Relaxed structures from a DFT study of these cases:
- an inhibitor layer of 1-octanethiol (bound by OctSH → C8H17S* + ½ H2) on bare Ru(0001)
- a full inhibitor layer of 1-octanethiol (bound by OctSH → C8H17S* + ½ H2) on bare Ru(0001)

They can include metastable forms and reference structures, such as a clean host or a free molecule. Learned potentials proposed many of the starting structures, and made any amorphous part.

A slab (C32H68Ru100S4), relaxed in r2SCAN+rVV10 with the first 50 atoms held:
204
Lattice="13.485 0 0 -6.7425 11.6784 0 0 0 32.5" pbc="T T F"
Ru 0 1.557 6
Ru 2.697 1.557 6
Ru 5.394 1.557 6
Ru 8.091 1.557 6
Ru 10.788 1.557 6
Ru -1.349 3.893 6
Ru 1.348 3.893 6
Ru 4.045 3.893 6
Ru 6.742 3.893 6
Ru 9.439 3.893 6
Ru -2.697 6.229 6
Ru 0 6.229 6
Ru 2.697 6.229 6
Ru 5.394 6.229 6
Ru 8.091 6.229 6
Ru -4.046 8.564 6
Ru -1.349 8.564 6
Ru 1.348 8.564 6
Ru 4.045 8.564 6
Ru 6.742 8.564 6
Ru -5.394 10.9 6
Ru -2.697 10.9 6
Ru 0 10.9 6
Ru 2.697 10.9 6
Ru 5.394 10.9 6
Ru 1.348 0.779 8.126
Ru 4.045 0.779 8.126
Ru 6.742 0.779 8.126
Ru 9.439 0.779 8.126
Ru 12.136 0.779 8.126
Ru 0 3.114 8.126
Ru 2.697 3.114 8.126
Ru 5.394 3.114 8.126
Ru 8.091 3.114 8.126
Ru 10.788 3.114 8.126
Ru -1.349 5.45 8.126
Ru 1.348 5.45 8.126
Ru 4.045 5.45 8.126
Ru 6.742 5.45 8.126
Ru 9.439 5.45 8.126
Ru -2.697 7.786 8.126
Ru 0 7.786 8.126
Ru 2.697 7.786 8.126
Ru 5.394 7.786 8.126
Ru 8.091 7.786 8.126
Ru -4.046 10.121 8.126
Ru -1.349 10.121 8.126
Ru 1.348 10.121 8.126
Ru 4.045 10.121 8.126
Ru 6.742 10.121 8.126
Ru 5.389 1.547 10.236
Ru 8.083 1.562 10.245
Ru 10.795 1.561 10.224
Ru 4.041 3.883 10.244
Ru 6.742 3.897 10.248
Ru 2.682 6.228 10.248
Ru 5.401 6.237 10.249
Ru 8.103 6.239 10.244
Ru 1.342 8.56 10.24
Ru 4.048 8.556 10.229
Ru 6.754 8.559 10.249
Ru -0.002 10.899 10.226
Ru 0.001 1.553 10.255
Ru 2.696 1.555 10.26
Ru -1.351 3.895 10.256
Ru 1.351 3.893 10.259
Ru 9.443 3.9 10.258
Ru -2.696 6.228 10.256
Ru -0.007 6.221 10.259
Ru -4.046 8.566 10.255
Ru -1.354 8.564 10.264
Ru -5.39 10.9 10.257
Ru -2.7 10.893 10.267
Ru 2.7 10.894 10.254
Ru 5.4 10.901 10.267
Ru 1.356 0.777 12.309
Ru 4.007 0.8 12.29
Ru 6.751 0.815 12.332
Ru 9.454 0.789 12.303
Ru 0.047 3.14 12.297
Ru 2.661 3.089 12.31
Ru 5.397 3.107 12.329
Ru 8.082 3.119 12.293
Ru 1.321 5.445 12.306
Ru 4.013 5.409 12.319
Ru -1.346 5.455 12.31
Ru 6.779 5.454 12.343
Ru 9.45 5.456 12.299
Ru -0.005 7.733 12.293
Ru -2.706 7.783 12.307
Ru 2.662 7.763 12.322
Ru 5.427 7.789 12.333
Ru 8.095 7.782 12.299
Ru -4.058 10.109 12.316
Ru 1.343 10.124 12.308
Ru 4.042 10.111 12.329
Ru 6.791 10.133 12.3
Ru 12.189 0.752 12.351
Ru 10.783 3.176 12.36
Ru -1.394 10.092 12.359
S 10.789 1.559 14.003
S 5.402 4.668 14.037
S 4.02 8.469 14.034
S 0.038 10.927 14.01
H -4.233 10.209 14.766
H 1.553 0.784 14.903
H 3.288 2.81 14.906
H 4.053 0.473 14.982
H -3.638 7.363 14.979
H -1.147 7.661 15.081
H 1.274 8.057 15.108
H 6.712 10.473 15.096
H 8.731 5.12 15.2
H -2.17 5.375 15.155
H 0.412 5.705 15.238
H 2.875 6.088 15.195
H 5.739 2.178 15.322
H 7.393 8.893 15.433
C -4.714 10.524 15.713
C 2.07 0.365 15.786
C 3.495 0.884 15.843
H 9.239 1.324 15.762
C 10.328 1.317 15.779
C 5.459 4.222 15.83
C 3.907 7.874 15.8
C 7.371 9.93 15.792
C 0.395 11.234 15.806
H 7.04 0.636 15.926
C 3.668 2.392 15.851
H -0.664 2.843 15.927
H 7.756 6.406 15.901
C -3.592 6.799 15.925
H 1.442 10.951 15.935
H 10.682 0.308 16.015
C 5.134 2.757 16.032
C 8.7 5.863 16.007
C -2.255 6.076 16.002
C 2.807 6.842 15.991
C -1.089 7.046 15.994
C 1.411 7.445 16.011
H 4.903 7.48 16.012
H 6.474 4.469 16.141
C 0.292 6.411 16.074
H 4.753 4.886 16.334
H -1.551 10.513 16.333
H 10.498 3.346 16.437
H 3.739 8.766 16.408
H -4.088 10.094 16.508
H 3.979 0.472 16.738
H 1.51 0.725 16.656
C 10.877 2.361 16.726
H 3.077 2.843 16.652
H -3.649 7.55 16.724
H -0.248 9.427 16.719
C -0.532 10.475 16.726
C -1.09 2.391 16.832
H -1.227 7.737 16.832
H -0.708 1.364 16.864
H -2.224 5.466 16.913
H 2.993 6.322 16.942
H 1.339 8.128 16.869
H 5.457 2.472 17.043
H 8.686 5.325 16.962
H 0.381 5.82 16.995
H 1.268 3.683 17.208
H 5.77 9.59 17.233
C 6.793 9.971 17.203
H 6.775 10.988 17.604
H 10.449 2.143 17.715
H 7.395 9.362 17.883
H 5.962 0.411 18.122
C -0.617 3.153 18.065
H -1.055 4.157 18.057
H 1.335 2.267 18.236
C 0.896 3.269 18.152
C -0.519 11.026 18.152
H 3.32 4.501 18.435
H -2.46 10.206 18.527
H -0.445 8.444 18.613
H 0.494 10.97 18.57
H -2.877 7.926 18.894
H -1.003 2.662 18.967
H -1.109 6.175 19.119
C -1.5 10.277 19.054
H 1.007 5.152 19.186
C 1.392 4.131 19.304
H 9.981 5.493 19.262
C 2.912 4.181 19.402
C -1.032 8.871 19.433
H 3.297 3.168 19.57
C -2.178 7.916 19.741
C -1.718 6.485 19.976
H -1.695 10.857 19.961
C -2.873 5.51 20.155
H 0.977 3.762 20.251
H -2.519 4.493 20.33
H 3.055 6.136 20.324
H -0.348 8.925 20.288
C 3.404 5.115 20.499
H 4.494 5.139 20.553
H -2.747 8.276 20.607
H -1.055 6.447 20.848
H 9.981 5.797 20.999
H 3.028 4.803 21.476

A slab (C56H119Ru100S7), relaxed in r2SCAN+rVV10 with the first 50 atoms held:
282
Lattice="13.485 0 0 -6.7425 11.6784 0 0 0 32.5" pbc="T T F"
Ru 0 1.557 6
Ru 2.697 1.557 6
Ru 5.394 1.557 6
Ru 8.091 1.557 6
Ru 10.788 1.557 6
Ru -1.349 3.893 6
Ru 1.348 3.893 6
Ru 4.045 3.893 6
Ru 6.742 3.893 6
Ru 9.439 3.893 6
Ru -2.697 6.229 6
Ru 0 6.229 6
Ru 2.697 6.229 6
Ru 5.394 6.229 6
Ru 8.091 6.229 6
Ru -4.046 8.564 6
Ru -1.349 8.564 6
Ru 1.348 8.564 6
Ru 4.045 8.564 6
Ru 6.742 8.564 6
Ru -5.394 10.9 6
Ru -2.697 10.9 6
Ru 0 10.9 6
Ru 2.697 10.9 6
Ru 5.394 10.9 6
Ru 1.348 0.779 8.126
Ru 4.045 0.779 8.126
Ru 6.742 0.779 8.126
Ru 9.439 0.779 8.126
Ru 12.136 0.779 8.126
Ru 0 3.114 8.126
Ru 2.697 3.114 8.126
Ru 5.394 3.114 8.126
Ru 8.091 3.114 8.126
Ru 10.788 3.114 8.126
Ru -1.349 5.45 8.126
Ru 1.348 5.45 8.126
Ru 4.045 5.45 8.126
Ru 6.742 5.45 8.126
Ru 9.439 5.45 8.126
Ru -2.697 7.786 8.126
Ru 0 7.786 8.126
Ru 2.697 7.786 8.126
Ru 5.394 7.786 8.126
Ru 8.091 7.786 8.126
Ru -4.046 10.121 8.126
Ru -1.349 10.121 8.126
Ru 1.348 10.121 8.126
Ru 4.045 10.121 8.126
Ru 6.742 10.121 8.126
Ru 0 1.555 10.243
Ru 10.792 1.561 10.235
Ru 1.357 3.888 10.246
Ru 4.051 3.89 10.23
Ru 6.751 3.89 10.245
Ru 9.44 3.885 10.243
Ru -2.698 6.222 10.245
Ru -0.002 6.224 10.235
Ru 2.706 6.222 10.242
Ru -4.046 8.569 10.241
Ru 4.041 8.567 10.245
Ru -5.39 10.895 10.234
Ru -0.003 10.902 10.231
Ru 2.704 10.9 10.245
Ru 5.396 10.903 10.243
Ru 2.693 1.566 10.273
Ru 5.403 1.561 10.263
Ru 8.083 1.56 10.263
Ru -1.359 3.896 10.258
Ru 5.391 6.225 10.261
Ru 8.096 6.223 10.254
Ru -1.342 8.569 10.255
Ru 1.354 8.555 10.252
Ru 6.737 8.568 10.265
Ru -2.699 10.889 10.251
Ru 1.334 0.82 12.343
Ru 4.043 0.778 12.274
Ru 9.443 0.781 12.318
Ru 12.099 0.796 12.297
Ru 0.035 3.09 12.276
Ru 5.442 3.1 12.337
Ru 8.048 3.138 12.287
Ru 10.791 3.14 12.336
Ru -1.343 5.425 12.328
Ru 6.757 5.442 12.29
Ru 9.433 5.444 12.335
Ru 1.345 5.458 12.294
Ru 4.057 5.465 12.336
Ru -2.716 7.795 12.309
Ru 0.003 7.777 12.323
Ru 2.741 7.802 12.337
Ru 5.4 7.769 12.296
Ru 8.061 7.754 12.328
Ru -4.022 10.128 12.328
Ru -1.379 10.103 12.332
Ru 1.337 10.127 12.294
Ru 4.045 10.075 12.342
Ru 6.721 10.117 12.325
Ru 6.747 0.822 12.353
Ru 2.661 3.097 12.355
S 4.093 3.859 14.019
S 0.028 6.135 14.049
S -5.379 10.913 13.998
S -0.015 10.858 14.01
S 10.799 1.608 14.081
S -4.004 6.99 14.061
S 3.372 8.929 14.3
H 5.638 7.908 14.534
H -0.642 1.11 15.176
C 4.766 8.099 15.19
H 6.709 3.789 15.328
H 4.387 7.127 15.517
C 11.835 1.235 15.576
H 2.529 5.846 15.585
H -3.014 11.397 15.629
H 0.479 4.46 15.666
H 0.528 9.345 15.726
H 4.662 2.419 15.806
C 4.629 3.51 15.754
C 0.424 5.549 15.758
H -3.08 5.607 15.751
C -3.539 6.598 15.802
H -1.701 7.695 15.754
C 0.247 10.402 15.771
C -5.09 10.883 15.809
H 2.218 11.224 15.771
H 11.475 0.266 15.931
H 2.673 1.081 15.986
H 5.928 5.212 15.998
H 5.55 9.928 15.952
C 5.98 4.118 16.079
H -4.965 9.826 16.058
C 2.857 0.026 16.223
H -1.537 3.283 16.218
H 1.68 7.228 16.247
C 1.724 6.132 16.272
H -0.719 10.494 16.275
H -6.007 11.249 16.279
H 3.838 3.878 16.415
H -0.425 5.815 16.391
H 9.011 6.524 16.363
C -2.588 7.619 16.395
H -3.047 8.615 16.39
C 5.194 8.971 16.351
C 1.332 11.24 16.415
H 7.75 0.607 16.481
H 7.185 8.203 16.603
C 11.824 2.289 16.664
H 0.434 2.057 17.048
H 4.315 9.196 16.971
H 10.867 2.29 17.198
H 8.53 4.118 17.181
C 6.28 8.341 17.21
H 6.54 2.615 17.512
C 6.436 3.707 17.477
H 5.971 7.338 17.524
H 5.186 0.481 17.644
C -0.505 1.987 17.616
H 4.156 5.93 17.559
H 2.056 4.554 17.703
C 2.027 5.653 17.688
H 1.98 9.645 17.699
C -3.615 11.519 17.714
H -1.922 6.151 17.821
C -2.201 7.214 17.815
H -0.179 7.953 17.753
C 1.685 10.699 17.797
H 3.696 11.455 17.834
H 12.906 0.939 17.94
C 7.746 4.349 17.913
H 7.634 5.442 17.907
H -3.419 10.456 17.91
H 6.779 10.218 18.145
H 4.066 1.732 18.152
H 5.655 3.956 18.209
C 3.338 6.197 18.24
H 2.221 0.089 18.28
C 4.289 0.662 18.253
H 3.303 7.296 18.251
H 1.206 5.939 18.358
C -1.054 8.016 18.413
C 6.597 9.177 18.443
H 0.794 10.705 18.439
H -3.077 7.282 18.471
H -1.321 9.08 18.456
C 2.806 11.472 18.475
H 9.261 0.85 18.566
H -0.329 3.921 18.557
H -4.81 8.679 18.56
C -0.4 2.865 18.853
H 1.721 2.578 19.085
H 10.25 4.479 19.124
H 5.715 9.204 19.097
C 7.798 8.666 19.22
H 8.361 2.813 19.289
C 8.181 3.896 19.301
H -1.312 2.771 19.455
H 5.785 5.98 19.506
H 7.639 7.615 19.492
H 3.698 4.583 19.609
C 3.658 5.68 19.636
C 4.592 0.338 19.71
H 6.651 0.96 19.661
C 0.811 2.481 19.695
H -0.495 6.434 19.747
C 9.419 4.607 19.829
C -0.686 7.514 19.803
H 1.396 8.062 19.775
H 3.431 9.865 19.763
H -1.942 10.942 19.803
C 3.168 10.928 19.85
H 9.227 5.688 19.869
H 5.207 11.617 19.875
H 0.737 1.415 19.953
H 7.352 4.048 20.006
H 5.549 2.197 20.23
C 4.967 6.217 20.199
H 4.922 7.314 20.246
H -5.267 10.53 20.211
H 3.694 0.525 20.314
C 5.762 1.121 20.286
H 2.837 5.935 20.319
C 0.521 8.195 20.427
C 11.055 0.006 20.509
H -1.55 7.622 20.469
H -3.28 9.074 20.497
H 0.351 9.278 20.48
C -5.382 9.47 20.475
H 2.283 10.964 20.5
H 10.8 1.072 20.556
H 1.051 4.357 20.715
C 0.972 3.292 20.97
H 10.108 3.058 21.148
H -1.612 4.877 21.13
H 3.088 2.974 21.187
C 9.842 4.12 21.21
C -4.126 8.993 21.189
H 7.246 9.42 21.16
H -4.229 7.925 21.42
H 5.355 4.572 21.525
H 7.446 5.995 21.45
H 0.067 3.193 21.581
C 5.306 5.667 21.578
C 6.084 0.74 21.725
H 8.17 1.333 21.676
C 2.182 2.881 21.798
C -2.48 4.909 21.792
H 0.937 6.568 21.765
C 0.838 7.659 21.818
H 2.968 8.067 21.777
H -0.465 11.34 21.775
H -0.044 0.224 21.949
H 8.984 4.173 21.889
H -2.75 5.961 21.924
H 4.911 10.124 21.859
C 4.65 11.189 21.908
H 2.097 1.817 22.053
C 6.616 6.219 22.125
H 6.567 7.306 22.232
H -3.7 10.834 22.249
C 7.277 1.505 22.283
H 7.087 2.581 22.281
H 4.489 5.899 22.271
H 5.202 0.918 22.351
C 2.101 8.261 22.417
C 12.529 0.295 22.549
H -0.016 7.849 22.479
H 2.009 9.345 22.517
C -3.824 9.769 22.462
H 3.756 11.251 22.538
H 12.27 1.354 22.632
H -2.173 4.519 22.765
H 2.413 4.769 22.832
H -2.908 9.418 22.941
C 2.329 3.705 23.069
H 6.858 5.798 23.103
H -4.639 9.67 23.183
H 7.507 1.207 23.308
H 2.317 7.851 23.406
H 3.215 3.42 23.639
H 6.02 11.606 23.551
H 1.457 3.581 23.717

A slab (Ru100), relaxed in r2SCAN+rVV10 with the first 50 atoms held:
100
Lattice="13.485 0 0 -6.7425 11.6784 0 0 0 32.5" pbc="T T F"
Ru 0 1.557 6
Ru 2.697 1.557 6
Ru 5.394 1.557 6
Ru 8.091 1.557 6
Ru 10.788 1.557 6
Ru -1.349 3.893 6
Ru 1.348 3.893 6
Ru 4.045 3.893 6
Ru 6.742 3.893 6
Ru 9.439 3.893 6
Ru -2.697 6.229 6
Ru 0 6.229 6
Ru 2.697 6.229 6
Ru 5.394 6.229 6
Ru 8.091 6.229 6
Ru -4.046 8.564 6
Ru -1.349 8.564 6
Ru 1.348 8.564 6
Ru 4.045 8.564 6
Ru 6.742 8.564 6
Ru -5.394 10.9 6
Ru -2.697 10.9 6
Ru 0 10.9 6
Ru 2.697 10.9 6
Ru 5.394 10.9 6
Ru 1.348 0.779 8.126
Ru 4.045 0.779 8.126
Ru 6.742 0.779 8.126
Ru 9.439 0.779 8.126
Ru 12.136 0.779 8.126
Ru 0 3.114 8.126
Ru 2.697 3.114 8.126
Ru 5.394 3.114 8.126
Ru 8.091 3.114 8.126
Ru 10.788 3.114 8.126
Ru -1.349 5.45 8.126
Ru 1.348 5.45 8.126
Ru 4.045 5.45 8.126
Ru 6.742 5.45 8.126
Ru 9.439 5.45 8.126
Ru -2.697 7.786 8.126
Ru 0 7.786 8.126
Ru 2.697 7.786 8.126
Ru 5.394 7.786 8.126
Ru 8.091 7.786 8.126
Ru -4.046 10.121 8.126
Ru -1.349 10.121 8.126
Ru 1.348 10.121 8.126
Ru 4.045 10.121 8.126
Ru 6.742 10.121 8.126
Ru -0.001 1.558 10.254
Ru 2.696 1.557 10.253
Ru 5.393 1.558 10.254
Ru 8.09 1.557 10.254
Ru 10.787 1.558 10.254
Ru -1.349 3.893 10.254
Ru 1.347 3.893 10.253
Ru 4.045 3.893 10.253
Ru 6.742 3.893 10.253
Ru 9.439 3.894 10.254
Ru -2.698 6.229 10.254
Ru -0.001 6.229 10.254
Ru 2.696 6.229 10.253
Ru 5.393 6.229 10.254
Ru 8.09 6.229 10.254
Ru -4.046 8.565 10.254
Ru -1.35 8.565 10.253
Ru 1.348 8.565 10.254
Ru 4.044 8.565 10.254
Ru 6.742 8.565 10.254
Ru -5.395 10.9 10.254
Ru -2.698 10.9 10.254
Ru -0.001 10.9 10.254
Ru 2.696 10.9 10.254
Ru 5.393 10.9 10.254
Ru 1.349 0.779 12.306
Ru 4.045 0.779 12.305
Ru 6.742 0.779 12.306
Ru 9.439 0.779 12.306
Ru 12.137 0.778 12.306
Ru 0 3.116 12.306
Ru 2.696 3.114 12.305
Ru 5.393 3.116 12.306
Ru 8.091 3.114 12.305
Ru 10.787 3.114 12.305
Ru -1.346 5.45 12.306
Ru 1.347 5.449 12.305
Ru 4.047 5.449 12.305
Ru 6.741 5.45 12.306
Ru 9.439 5.45 12.306
Ru -2.696 7.786 12.306
Ru -0.001 7.786 12.306
Ru 2.697 7.787 12.305
Ru 5.394 7.786 12.305
Ru 8.09 7.786 12.306
Ru -4.046 10.121 12.306
Ru -1.348 10.121 12.305
Ru 1.35 10.12 12.306
Ru 4.044 10.12 12.306
Ru 6.742 10.121 12.306

A slab (C64H136Ru100S8), relaxed in r2SCAN+rVV10 with the first 50 atoms held:
308
Lattice="13.485 0 0 -6.7425 11.6784 0 0 0 32.5" pbc="T T F"
Ru 0 1.557 6
Ru 2.697 1.557 6
Ru 5.394 1.557 6
Ru 8.091 1.557 6
Ru 10.788 1.557 6
Ru -1.349 3.893 6
Ru 1.348 3.893 6
Ru 4.045 3.893 6
Ru 6.742 3.893 6
Ru 9.439 3.893 6
Ru -2.697 6.229 6
Ru 0 6.229 6
Ru 2.697 6.229 6
Ru 5.394 6.229 6
Ru 8.091 6.229 6
Ru -4.046 8.564 6
Ru -1.349 8.564 6
Ru 1.348 8.564 6
Ru 4.045 8.564 6
Ru 6.742 8.564 6
Ru -5.394 10.9 6
Ru -2.697 10.9 6
Ru 0 10.9 6
Ru 2.697 10.9 6
Ru 5.394 10.9 6
Ru 1.348 0.779 8.126
Ru 4.045 0.779 8.126
Ru 6.742 0.779 8.126
Ru 9.439 0.779 8.126
Ru 12.136 0.779 8.126
Ru 0 3.114 8.126
Ru 2.697 3.114 8.126
Ru 5.394 3.114 8.126
Ru 8.091 3.114 8.126
Ru 10.788 3.114 8.126
Ru -1.349 5.45 8.126
Ru 1.348 5.45 8.126
Ru 4.045 5.45 8.126
Ru 6.742 5.45 8.126
Ru 9.439 5.45 8.126
Ru -2.697 7.786 8.126
Ru 0 7.786 8.126
Ru 2.697 7.786 8.126
Ru 5.394 7.786 8.126
Ru 8.091 7.786 8.126
Ru -4.046 10.121 8.126
Ru -1.349 10.121 8.126
Ru 1.348 10.121 8.126
Ru 4.045 10.121 8.126
Ru 6.742 10.121 8.126
Ru 5.395 1.549 10.248
Ru 2.7 1.561 10.23
Ru 8.09 1.562 10.235
Ru -1.353 3.899 10.241
Ru 4.042 3.896 10.242
Ru 9.438 3.899 10.234
Ru -2.694 6.23 10.244
Ru 0.005 6.235 10.226
Ru 2.687 6.237 10.241
Ru 8.099 6.234 10.24
Ru 4.041 8.57 10.239
Ru -5.402 10.89 10.246
Ru -2.712 10.903 10.236
Ru -0.011 10.902 10.23
Ru 5.404 10.895 10.229
Ru 0.002 1.545 10.252
Ru 10.79 1.555 10.256
Ru 1.361 3.896 10.265
Ru 6.759 3.898 10.256
Ru 5.395 6.239 10.258
Ru 1.34 8.546 10.28
Ru -4.048 8.574 10.257
Ru -1.329 8.559 10.281
Ru 6.742 8.567 10.257
Ru 2.707 10.906 10.262
Ru 1.355 0.743 12.332
Ru 4.073 0.749 12.322
Ru 6.75 0.8 12.301
Ru 9.447 0.767 12.324
Ru 12.145 0.795 12.324
Ru 0.002 3.085 12.298
Ru 2.696 3.126 12.33
Ru 5.378 3.129 12.298
Ru 8.112 3.136 12.321
Ru 10.796 3.128 12.312
Ru -1.351 5.442 12.293
Ru 1.404 5.438 12.327
Ru 4.071 5.414 12.297
Ru 6.73 5.479 12.323
Ru 9.442 5.479 12.302
Ru -2.716 7.78 12.324
Ru 2.744 7.791 12.327
Ru 5.418 7.802 12.324
Ru 8.088 7.791 12.344
Ru -4.059 10.116 12.29
Ru -1.344 10.14 12.304
Ru 1.354 10.142 12.299
Ru 4.065 10.155 12.322
Ru 6.791 10.152 12.288
Ru -0.015 7.818 12.585
S 2.691 1.534 14.029
S -0.014 5.996 14.026
S 8.019 1.595 14.052
S 12.095 2.345 14.114
S 5.44 4.659 14.118
S 9.384 6.995 14.136
S 3.992 8.663 14.064
S -0.125 9.547 14.137
H 8.209 5.363 15.435
H 4.106 6.236 15.36
H 9.959 5.099 15.487
H 12.705 0.573 15.596
H 10.95 0.827 15.562
H 3.592 4.561 15.631
C 4.458 5.228 15.589
C 9.174 5.853 15.593
H -1.858 8.75 15.594
H 2.589 9.822 15.585
H -1.69 10.505 15.643
H 6.69 0.566 15.739
C 11.918 1.328 15.653
C 7.207 1.528 15.708
H 6.455 2.323 15.672
C 3.24 8.955 15.728
C -1.136 9.564 15.697
C 2.166 1.36 15.792
H -1.22 4.955 15.758
C -0.588 5.848 15.771
H 1.763 0.347 15.878
H 1.343 2.075 15.887
H -1.229 6.719 15.931
H 2.608 8.081 15.915
H 3.772 2.558 16.594
H 4.871 10.029 16.635
H 1.047 4.8 16.695
H 1.219 6.547 16.728
H 4.011 0.826 16.762
H 8.908 0.873 16.839
C 3.255 1.618 16.817
H 8.731 2.623 16.756
H -0.549 2.792 16.847
C 5.306 5.184 16.843
C 0.49 5.735 16.831
H 6.12 5.914 16.75
C 4.239 9.16 16.848
C 8.17 1.686 16.864
C 12.028 2.178 16.902
H 11.184 2.878 16.947
H 5.785 4.2 16.927
C 9.256 6.59 16.914
H -3.303 7.177 16.948
H 4.908 8.294 16.913
C -0.286 9.477 16.945
H 0.48 10.263 16.922
H 8.433 7.311 16.988
H 0.26 8.527 16.963
H 10.026 4.889 17.987
H 3.993 6.425 18.031
H 12.89 0.605 18.088
H 8.284 5.076 18.111
C 4.507 5.458 18.111
C 9.229 5.636 18.105
H 2.903 10.272 18.122
H 6.783 0.781 18.24
C 12.073 1.334 18.17
C 2.64 1.675 18.214
C 7.43 1.668 18.196
H 6.753 2.531 18.245
H 3.714 4.704 18.212
C -0.164 5.782 18.21
C 3.494 9.346 18.168
C -1.116 9.622 18.216
H -1.673 10.568 18.179
H 11.149 0.748 18.256
H 1.945 2.525 18.256
H -0.901 4.973 18.285
H -0.738 6.715 18.293
H 2.759 8.536 18.277
H -1.875 8.83 18.256
H 2.024 0.779 18.371
H 4.278 2.665 19.221
H 9.032 2.532 19.349
H 6.143 6.239 19.269
H 1.549 6.488 19.318
H 8.98 0.777 19.392
H 4.303 0.917 19.358
C 8.348 1.676 19.409
C 3.634 1.787 19.363
C -1.218 2.17 19.427
H -0.271 2.722 19.353
H 5.95 4.502 19.387
H 1.348 4.746 19.352
C 5.387 5.446 19.354
C 0.793 5.693 19.39
C 9.411 6.354 19.436
H -3.118 6.896 19.421
H 4.978 8.453 19.445
C 4.374 9.369 19.41
H 5.084 10.203 19.354
H 0.474 10.391 19.447
H 11.476 2.93 19.481
H 8.631 7.118 19.549
H 0.315 8.65 19.498
C -0.267 9.581 19.48
H 10.151 4.646 20.515
H 13.035 0.574 20.65
C 9.386 5.425 20.642
H 4.048 6.548 20.632
H 2.949 10.404 20.644
H 6.85 0.907 20.748
C 12.259 1.349 20.708
C 7.578 1.73 20.721
C 2.923 1.881 20.709
H 6.982 2.652 20.75
H 2.287 2.777 20.713
H 3.872 4.809 20.74
H 8.421 4.9 20.678
C 4.619 5.61 20.656
C 0.054 5.805 20.718
H -0.513 6.746 20.732
H 2.809 8.663 20.702
C 3.543 9.481 20.682
H -1.672 10.619 20.737
H 11.302 0.817 20.788
H 2.237 1.029 20.81
H -0.695 5.005 20.78
H -1.817 8.874 20.795
C -1.083 9.691 20.759
H 4.539 2.767 21.831
H 6.253 6.411 21.805
H 9.029 0.723 21.949
H 4.478 1.02 21.926
C 3.848 1.919 21.918
H 9.209 2.467 21.918
H -0.029 2.68 21.906
H 6.11 4.667 21.889
H 1.522 4.809 21.939
C 5.521 5.595 21.882
C 0.953 5.748 21.943
H -2.88 6.638 21.933
H 1.703 6.55 21.889
C 8.462 1.663 21.957
C -1.011 2.189 21.959
H 11.732 2.998 21.979
C 9.623 6.146 21.962
H 4.957 8.544 22.009
H 0.373 8.744 22.029
C 4.349 9.458 21.972
C -0.23 9.663 22.019
H 5.058 10.295 21.981
H 0.492 10.49 21.99
H 8.883 6.95 22.077
H 10.282 4.412 23.04
H 13.108 0.573 23.225
C 12.375 1.389 23.25
C 3.085 2.017 23.233
H 2.468 2.924 23.218
H 8.571 4.748 23.206
C 9.558 5.225 23.172
C 4.762 5.716 23.196
C 0.177 5.864 23.249
H 4.159 6.631 23.182
H -0.391 6.802 23.244
H 2.753 8.692 23.189
C 3.463 9.528 23.21
H 2.848 10.435 23.156
H 11.389 0.911 23.296
H 6.922 0.966 23.283
H 2.381 1.179 23.302
C 7.672 1.766 23.255
H 7.103 2.704 23.252
H 4.045 4.89 23.273
H -0.568 5.061 23.293
H -1.763 8.918 23.328
C -1.044 9.746 23.302
H -1.646 10.664 23.286
H 4.694 2.866 24.415
C 5.682 5.722 24.408
H 6.388 6.556 24.356
H 9.1 0.755 24.54
H 4.58 1.111 24.518
C 8.549 1.699 24.497
C 3.991 2.03 24.456
C -0.89 2.239 24.493
H 9.285 2.507 24.498
H 0.105 2.693 24.485
H -1.621 3.052 24.546
H 6.272 4.802 24.459
H 1.624 4.867 24.522
C 1.069 5.808 24.482
C 9.833 5.942 24.485
H -2.652 6.385 24.486
H 1.804 6.618 24.471
C 4.241 9.513 24.517
H 9.115 6.749 24.648
H 4.839 8.602 24.605
H 0.407 8.797 24.604
C -0.18 9.719 24.555
H 4.925 10.363 24.575
H 0.525 10.554 24.563
H 9.768 5.263 25.338
H 5.124 5.812 25.342
H 12.503 1.651 25.408
H 7.959 1.782 25.412
H 3.418 2.122 25.381
H 0.49 5.893 25.403
H 3.575 9.558 25.381
H -0.781 9.781 25.464
